Relaxed crystal structures

SrCaSn6 (R-3m), relaxed in r2SCAN:
{"group": "R-3m", "cell": {"a": 6.812, "c": 34.421}, "sites": [["Sr", "6c", 0, 0, 0.2004], ["Ca", "6c", 0, 0, 0.3614], ["Sn", "18h", 0.15, 0.85, 0.9542], ["Sn", "18h", 0.1539, 0.8461, 0.5498]]}

CaSn2Te3 (P-3m1), relaxed in r2SCAN:
{"group": "P-3m1", "cell": {"a": 4.52, "c": 11.136}, "sites": [["Ca", "1a", 0, 0, 0], ["Te", "2d", "1/3", "2/3", 0.1664], ["Sn", "2d", "2/3", "1/3", 0.3349], ["Te", "1b", 0, 0, 0.5]]}

CaSn2Te3 (Immm), relaxed in r2SCAN:
{"group": "Immm", "cell": {"a": 4.523, "b": 6.373, "c": 13.622}, "sites": [["Ca", "2a", 0, 0, 0], ["Sn", "4i", 0, 0, 0.334], ["Te", "2d", 0.5, 0, 0.5], ["Te", "4j", 0.5, 0, 0.1664]]}

CaSn2Te3 (Immm), relaxed in r2SCANh:
{"group": "Immm", "cell": {"a": 4.519, "b": 6.363, "c": 13.595}, "sites": [["Ca", "2a", 0, 0, 0], ["Sn", "4i", 0, 0, 0.3341], ["Te", "2d", 0.5, 0, 0.5], ["Te", "4j", 0.5, 0, 0.1669]]}

CaSn2Te3 (I4/mmm), relaxed in r2SCAN:
{"group": "I4/mmm", "cell": {"a": 4.51, "c": 19.233}, "sites": [["Ca", "2a", 0, 0, 0], ["Te", "2b", 0, 0, 0.5], ["Sn", "4e", 0, 0, 0.3333], ["Te", "4e", 0, 0, 0.167]]}

CaSn2As2 (R-3m), relaxed in r2SCAN:
{"group": "R-3m", "cell": {"a": 4.172, "c": 26.312}, "sites": [["Ca", "3a", 0, 0, 0], ["Sn", "6c", 0, 0, 0.211], ["As", "6c", 0, 0, 0.4026]]}

CaSn3Te4 (I4132), relaxed in r2SCAN:
{"group": "I4_132", "cell": {"a": 12.792}, "sites": [["Ca", "8a", 0.125, 0.125, 0.125], ["Sn", "24h", 0.125, 0.375, 0.875], ["Te", "8b", 0.875, 0.875, 0.875], ["Te", "24g", 0.125, 0.1245, 0.3745]]}

CaSn4Te5 (C2/m), relaxed in r2SCAN:
{"group": "C2/m", "cell": {"a": 14.993, "b": 4.519, "c": 11.082, "beta": 119.61}, "sites": [["Ca", "2a", 0, 0, 0], ["Sn", "4i", 0.201, 0, 0.7982], ["Sn", "4i", 0.4018, 0, 0.6025], ["Te", "2c", 0, 0, 0.5], ["Te", "4i", 0.1996, 0, 0.3002], ["Te", "4i", 0.3997, 0, 0.0998]]}

CaSn3Te4 (I-43m), relaxed in r2SCAN:
{"group": "I-43m", "cell": {"a": 12.793}, "sites": [["Ca", "8c", 0.1244, 0.1244, 0.1244], ["Sn", "24g", 0.1242, 0.1242, 0.6245], ["Te", "8c", 0.875, 0.875, 0.875], ["Te", "24g", 0.1245, 0.1245, 0.374]]}

Ca4Sn9Te13 (I4/m), relaxed in r2SCAN:
{"group": "I4/m", "cell": {"a": 16.313, "c": 6.381}, "sites": [["Ca", "8h", 0.4617, 0.3087, 0], ["Sn", "2a", 0, 0, 0], ["Sn", "8h", 0.2315, 0.1526, 0], ["Sn", "8h", 0.3847, 0.9226, 0], ["Te", "2b", 0, 0, 0.5], ["Te", "8h", 0.8837, 0.4233, 0], ["Te", "8h", 0.7309, 0.6538, 0], ["Te", "8h", 0.9613, 0.8078, 0]]}

CaSn2Te3 (P4/mmm), relaxed in r2SCAN:
{"group": "P4/mmm", "cell": {"a": 6.384, "c": 19.191}, "sites": [["Ca", "1a", 0, 0, 0], ["Ca", "1c", 0.5, 0.5, 0], ["Ca", "2g", 0, 0, 0.3332], ["Sn", "2h", 0.5, 0.5, 0.3342], ["Sn", "4i", 0, 0.5, 0.1669], ["Sn", "2e", 0, 0.5, 0.5], ["Te", "2f", 0, 0.5, 0], ["Te", "4i", 0, 0.5, 0.3334], ["Te", "2g", 0, 0, 0.1666], ["Te", "1b", 0, 0, 0.5], ["Te", "2h", 0.5, 0.5, 0.1668], ["Te", "1d", 0.5, 0.5, 0.5]]}

CaSn2Te3 (Cmmm), relaxed in r2SCAN:
{"group": "Cmmm", "cell": {"a": 4.54, "b": 19.656, "c": 4.448}, "sites": [["Ca", "2a", 0, 0, 0], ["Te", "2c", 0.5, 0, 0.5], ["Te", "4i", 0, 0.16, 0], ["Sn", "4j", 0, 0.3437, 0.5]]}
